Relaxed surfaces of TaWSi4 (P6422)

Miller indices refer to the conventional cell with roughly a = 4.7 Å, c = 13.1 Å. A slab's termination, or an adsorbate's site, needn't be the most stable one. Unless it was free, the lattice is the bulk crystal's, which may come from another functional.

A (11-23) slab (120 Si, 30 Ta and 30 W atoms), relaxed in r2SCAN:
180
Lattice="8.1312 0 0 0 29.6683 0 0 0 25.2937" pbc="T T F"
Si 0.455 3.721 7.28
Si 1.626 5.823 7.32
Si 6.678 5.676 7.407
Si 3.415 3.362 7.549
Si 0.612 8.11 7.516
Si 3.378 8.245 7.486
Ta 6.025 3.266 7.594
Ta 6.063 8.137 7.638
W 4.114 5.826 7.735
Si 5.585 12.707 8.344
Si 4.708 10.116 8.383
Si 7.539 10.135 8.371
Si 2.649 12.549 8.411
Si 0.64 25.003 8.412
Si 1.524 27.501 8.449
Si 6.79 27.518 8.412
Si 0.529 0.129 8.528
Si 3.365 0.259 8.52
Ta 0.037 12.643 8.546
Si 4.61 15.007 8.481
Si 7.472 15.12 8.465
Si 3.491 24.99 8.541
W 2.024 10.048 8.644
Ta 4.161 27.523 8.598
W 6.097 25.155 8.732
W 6.061 0.261 8.783
W 2.006 15.05 8.779
Si 3.438 17.053 9.344
Si 0.621 17.158 9.256
Si 1.588 19.456 9.291
Si 6.674 19.437 9.377
Ta 1.993 2.163 9.5
Si 4.631 2.194 9.477
Si 7.502 2.165 9.519
Si 7.475 7.112 9.502
Ta 6.066 16.979 9.5
Si 0.594 21.868 9.506
Si 3.441 21.976 9.477
Si 2.752 4.638 9.578
Si 5.375 4.622 9.622
Ta 2.013 7.086 9.637
Ta 6.089 21.948 9.578
W 0.021 4.669 9.66
Si 4.709 7.079 9.73
W 4.106 19.532 9.668
Si 4.703 23.9 10.441
Si 0.602 9.058 10.511
Ta 4.103 11.466 10.486
Si 6.828 11.488 10.473
Si 3.438 13.965 10.49
W 2.017 23.874 10.513
Si 7.496 23.857 10.49
Si 2.782 26.353 10.531
Si 3.403 9.001 10.622
W 6.078 9.009 10.611
Si 1.285 11.505 10.576
Si 0.614 13.942 10.621
W 6.091 13.976 10.586
Ta 0.03 26.371 10.57
Si 7.497 28.847 10.572
Si 5.338 26.38 10.657
W 2.023 28.805 10.686
Si 4.688 28.802 10.705
Si 7.5 20.829 11.448
Ta 2.014 15.907 11.507
Si 4.677 15.957 11.467
W 0.041 18.343 11.539
Si 2.791 18.352 11.497
Si 5.397 18.373 11.547
Si 0.644 1.087 11.6
Si 1.34 3.511 11.641
Si 3.419 5.988 11.641
Si 7.463 15.903 11.567
Ta 2.035 20.817 11.563
Si 3.398 1.047 11.709
Ta 6.104 1.059 11.65
W 4.08 3.507 11.656
Si 6.866 3.504 11.652
Ta 6.097 5.976 11.699
Si 4.708 20.819 11.658
Si 0.634 5.964 11.762
Si 0.642 22.755 12.547
Si 2.768 10.377 12.647
Si 5.363 10.377 12.647
Ta 8.119 10.377 12.647
Si 4.706 12.822 12.63
W 2.033 12.851 12.624
Si 7.46 12.85 12.581
Si 3.402 22.725 12.635
W 6.13 22.707 12.609
Si 1.312 25.211 12.647
Ta 4.056 25.211 12.647
Si 6.857 25.211 12.647
W 2.033 7.904 12.67
Si 4.706 7.932 12.663
Si 7.46 7.904 12.712
Si 0.642 27.668 12.747
Si 3.402 27.698 12.658
W 6.13 27.715 12.685
Si 0.634 14.79 13.532
Ta 6.097 14.779 13.595
W 4.08 17.247 13.638
Si 6.866 17.25 13.642
Si 3.398 19.708 13.585
Ta 6.104 19.695 13.644
Si 4.708 29.603 13.636
Si 5.397 2.381 13.747
Si 7.463 4.851 13.727
Si 3.419 14.766 13.653
Si 1.34 17.243 13.653
Si 0.644 19.667 13.694
Ta 2.035 29.605 13.73
W 0.041 2.412 13.754
Si 2.791 2.402 13.797
Ta 2.014 4.847 13.786
Si 4.677 4.797 13.827
Si 7.5 29.594 13.845
W 2.023 21.618 14.608
Si 4.688 21.62 14.589
Si 5.338 24.042 14.637
Si 0.614 6.813 14.672
W 6.091 6.778 14.708
Si 1.285 9.249 14.718
W 6.078 11.745 14.683
Si 3.403 11.753 14.672
Si 7.497 21.576 14.722
Ta 0.03 24.052 14.724
Si 3.438 6.789 14.804
Ta 4.103 9.288 14.808
Si 6.828 9.267 14.821
Si 0.602 11.697 14.783
Si 2.782 24.07 14.763
W 2.017 26.548 14.78
Si 7.496 26.565 14.803
Si 4.703 26.522 14.853
W 4.106 1.222 15.626
Si 4.709 13.675 15.563
W 0.021 16.085 15.634
Ta 2.013 13.668 15.657
Si 2.752 16.117 15.716
Si 5.375 16.133 15.671
Ta 6.089 28.475 15.716
Ta 6.066 3.775 15.794
Si 7.475 13.642 15.792
Ta 1.993 18.591 15.794
Si 4.631 18.56 15.817
Si 7.502 18.59 15.775
Si 3.441 28.446 15.816
Si 0.594 28.555 15.788
Si 6.674 1.317 15.917
Si 3.438 3.701 15.95
Si 1.588 1.299 16.002
Si 0.621 3.596 16.038
W 2.006 5.705 16.514
W 6.061 20.493 16.511
W 6.097 25.268 16.562
Ta 0.037 8.112 16.748
W 2.024 10.706 16.65
Ta 4.161 22.899 16.696
Si 7.472 5.634 16.828
Si 4.61 5.747 16.812
Si 3.365 20.495 16.773
Si 0.529 20.625 16.766
Si 1.524 22.922 16.845
Si 3.491 25.433 16.753
Si 5.585 8.047 16.95
Si 2.649 8.206 16.883
Si 4.708 10.638 16.91
Si 7.539 10.619 16.923
Si 6.79 22.904 16.881
Si 0.64 25.419 16.882
W 4.114 14.928 17.559
Ta 6.063 12.617 17.656
Si 3.415 17.392 17.745
Ta 6.025 17.488 17.7
Si 3.378 12.509 17.807
Si 0.612 12.645 17.778
Si 6.678 15.078 17.887
Si 1.626 14.931 17.974
Si 0.455 17.033 18.014
